Relaxed structures: Pm-3m Sr3SnO(100) on Pnna GeAsSe(001)

2 cells of Sr3SnO(100) on 1 of GeAsSe(001), with [010] along [100]; the film is strained by −0.7% and −0.8% in the plane and +0.7% along its normal. The learned potential PET-MAD placed the film on the substrate, for up to three pairs of terminations. DFT then relaxed up to 6 Å on each side of the interface, with the rest of the substrate held and the rest of the film rigid, and the same atoms of each slab alone.

The interface (16 As, 16 Ge, 6 O, 16 Se, 6 Sn and 18 Sr atoms), relaxed in r2SCAN+rVV10:
78
Lattice="5.0911 0 0 0 10.1889 0 0 0 50.4" pbc="T T F"
Se 4.739 1.583 6.758
Se 2.9 8.609 6.756
As 2.148 4.232 7.034
As 0.402 5.965 7.032
Ge 3.823 0 8.24
Ge 1.03 2.556 8.432
Ge 1.521 7.64 8.434
Ge 3.821 5.096 8.637
As 2.145 0.879 9.833
As 0.406 9.315 9.838
Se 4.718 3.491 10.112
Se 2.925 6.698 10.112
Se 2.181 3.502 12.735
Se 0.365 6.687 12.735
As 4.691 0.873 12.97
As 2.945 9.316 12.97
Ge 1.273 5.094 14.221
Ge 3.595 2.547 14.396
Ge 4.041 7.642 14.396
Ge 1.273 0 14.572
As 4.691 4.222 15.823
As 2.945 5.967 15.823
Se 2.181 1.592 16.058
Se 0.365 8.597 16.058
Se 4.726 1.592 18.657
Se 2.91 8.597 18.657
As 2.146 4.222 18.892
As 0.4 5.967 18.892
Ge 3.818 0 20.142
Ge 1.05 2.547 20.318
Ge 1.496 7.642 20.318
Ge 3.818 5.094 20.494
As 2.146 0.873 21.744
As 0.4 9.316 21.744
Se 4.726 3.502 21.979
Se 2.91 6.687 21.979
Se 2.201 3.486 24.427
Se 0.363 6.734 24.614
As 4.707 0.813 24.752
As 2.945 9.289 24.812
Ge 1.298 5.056 25.913
Ge 3.529 2.45 26.092
Ge 4.206 7.894 26.419
Ge 1.118 9.84 26.408
As 4.648 4.157 27.498
As 2.963 5.902 27.475
Se 2.031 1.619 27.752
Se 3.865 8.715 28.949
Sr 3.789 1.086 30.43
Sr 1.264 3.63 30.358
Sr 1.282 8.709 30.515
Sr 3.793 6.184 30.567
O 1.192 1.11 30.784
O 1.225 6.104 30.791
Sr 1.228 1.087 33.127
Sn 3.779 3.605 33.086
Sr 1.231 6.124 33.147
Sn 3.778 8.704 33.25
O 1.231 1.057 35.723
Sr 3.777 1.057 35.723
Sr 1.231 3.604 35.723
O 1.231 6.151 35.723
Sr 3.777 6.151 35.723
Sr 1.231 8.698 35.723
Sr 1.231 1.057 38.305
Sn 3.777 3.604 38.305
Sr 1.231 6.151 38.305
Sn 3.777 8.698 38.305
O 1.229 1.055 40.941
Sr 3.773 1.059 40.922
Sr 1.228 3.605 40.925
O 1.229 6.149 40.941
Sr 3.773 6.153 40.922
Sr 1.228 8.699 40.925
Sn 3.772 3.604 43.335
Sn 3.772 8.698 43.335
Sr 1.227 1.057 43.702
Sr 1.227 6.151 43.702

The strained slab of Pm-3m Sr3SnO(100) alone (6 O, 6 Sn and 18 Sr atoms), relaxed in r2SCAN+rVV10:
30
Lattice="5.0911 0 0 0 10.1889 0 0 0 26.88" pbc="T T F"
Sr 3.825 0.984 6.859
Sr 1.279 3.531 6.855
Sr 3.825 6.078 6.859
Sr 1.279 8.626 6.855
O 1.28 0.983 7.031
O 1.28 6.077 7.031
Sn 3.826 3.532 9.412
Sn 3.826 8.626 9.412
Sr 1.281 0.984 9.474
Sr 1.281 6.079 9.474
O 1.283 0.985 12.054
Sr 3.829 0.985 12.054
Sr 1.283 3.533 12.054
O 1.283 6.08 12.054
Sr 3.829 6.08 12.054
Sr 1.283 8.627 12.054
Sr 1.283 0.985 14.636
Sn 3.829 3.533 14.636
Sr 1.283 6.08 14.636
Sn 3.829 8.627 14.636
O 1.281 0.983 17.272
Sr 3.825 0.987 17.253
Sr 1.28 3.534 17.256
O 1.281 6.078 17.272
Sr 3.825 6.082 17.253
Sr 1.28 8.628 17.256
Sn 3.824 3.533 19.666
Sn 3.824 8.627 19.666
Sr 1.279 0.985 20.033
Sr 1.279 6.08 20.033

The interface (16 As, 16 Ge, 6 O, 16 Se, 6 Sn and 18 Sr atoms), relaxed in r2SCAN+rVV10:
78
Lattice="5.0911 0 0 0 10.1889 0 0 0 50.4" pbc="T T F"
Se 4.739 1.583 6.902
Se 2.9 8.609 6.899
As 2.148 4.232 7.177
As 0.402 5.965 7.176
Ge 3.823 0 8.384
Ge 1.03 2.556 8.576
Ge 1.521 7.64 8.577
Ge 3.821 5.096 8.78
As 2.145 0.879 9.976
As 0.406 9.315 9.982
Se 4.718 3.491 10.255
Se 2.925 6.698 10.255
Se 2.181 3.502 12.878
Se 0.365 6.687 12.878
As 4.691 0.873 13.113
As 2.945 9.316 13.113
Ge 1.273 5.094 14.364
Ge 3.595 2.547 14.54
Ge 4.041 7.642 14.54
Ge 1.273 0 14.715
As 4.691 4.222 15.966
As 2.945 5.967 15.966
Se 2.181 1.592 16.201
Se 0.365 8.597 16.201
Se 4.726 1.592 18.8
Se 2.91 8.597 18.8
As 2.146 4.222 19.035
As 0.4 5.967 19.035
Ge 3.818 0 20.286
Ge 1.05 2.547 20.461
Ge 1.496 7.642 20.461
Ge 3.818 5.094 20.637
As 2.146 0.873 21.888
As 0.4 9.316 21.888
Se 4.726 3.502 22.123
Se 2.91 6.687 22.123
Se 0.496 6.579 24.75
As 2.974 9.326 24.76
As 4.672 0.893 24.93
Se 2.031 3.439 24.929
Ge 3.745 7.386 26.155
Ge 3.532 2.444 26.43
Ge 1.192 5.078 26.443
Ge 1.28 10.038 26.398
Se 0.167 8.489 27.787
As 4.576 4.058 27.904
Se 2.196 1.258 28.161
As 2.791 5.644 28.36
Sr 4.797 1.999 30.238
Sr 4.745 7.257 30.438
Sn 2.135 4.622 30.818
Sn 2.22 9.764 31.006
Sr 2.214 2.186 33.131
Sr 4.743 4.668 33.103
O 4.76 2.15 33.246
Sr 2.204 7.187 33.175
O 4.751 7.229 33.21
Sr 4.758 9.805 33.173
Sr 4.755 2.144 35.712
Sn 2.209 4.691 35.712
Sr 4.755 7.238 35.712
Sn 2.209 9.785 35.712
Sr 2.209 2.144 38.294
O 4.755 2.144 38.294
Sr 4.755 4.691 38.294
Sr 2.209 7.238 38.294
O 4.755 7.238 38.294
Sr 4.755 9.785 38.294
Sr 4.752 2.14 40.882
Sr 4.752 7.235 40.882
Sn 2.207 4.691 40.979
Sn 2.207 9.785 40.979
O 4.751 2.137 43.321
O 4.751 7.231 43.321
Sr 2.201 2.138 43.492
Sr 4.747 4.685 43.5
Sr 2.201 7.233 43.492
Sr 4.747 9.779 43.5

The strained slab of Pm-3m Sr3SnO(100) alone (6 O, 6 Sn and 18 Sr atoms), relaxed in r2SCAN+rVV10:
30
Lattice="5.0911 0 0 0 10.1889 0 0 0 26.88" pbc="T T F"
Sr 4.74 2.134 6.956
Sr 4.74 7.229 6.957
Sn 2.195 4.682 7.386
Sn 2.195 9.776 7.386
Sr 2.195 2.135 9.658
O 4.741 2.135 9.684
Sr 4.741 4.682 9.658
Sr 2.195 7.229 9.658
O 4.741 7.229 9.683
Sr 4.741 9.777 9.658
Sr 4.741 2.134 12.248
Sn 2.196 4.681 12.248
Sr 4.741 7.229 12.248
Sn 2.196 9.776 12.248
Sr 2.196 2.134 14.83
O 4.741 2.134 14.83
Sr 4.741 4.681 14.83
Sr 2.196 7.229 14.83
O 4.741 7.229 14.83
Sr 4.741 9.776 14.83
Sr 4.738 2.131 17.418
Sr 4.738 7.225 17.418
Sn 2.193 4.681 17.516
Sn 2.193 9.776 17.516
O 4.737 2.127 19.858
O 4.737 7.222 19.858
Sr 2.188 2.129 20.029
Sr 4.733 4.675 20.037
Sr 2.188 7.223 20.029
Sr 4.733 9.77 20.037
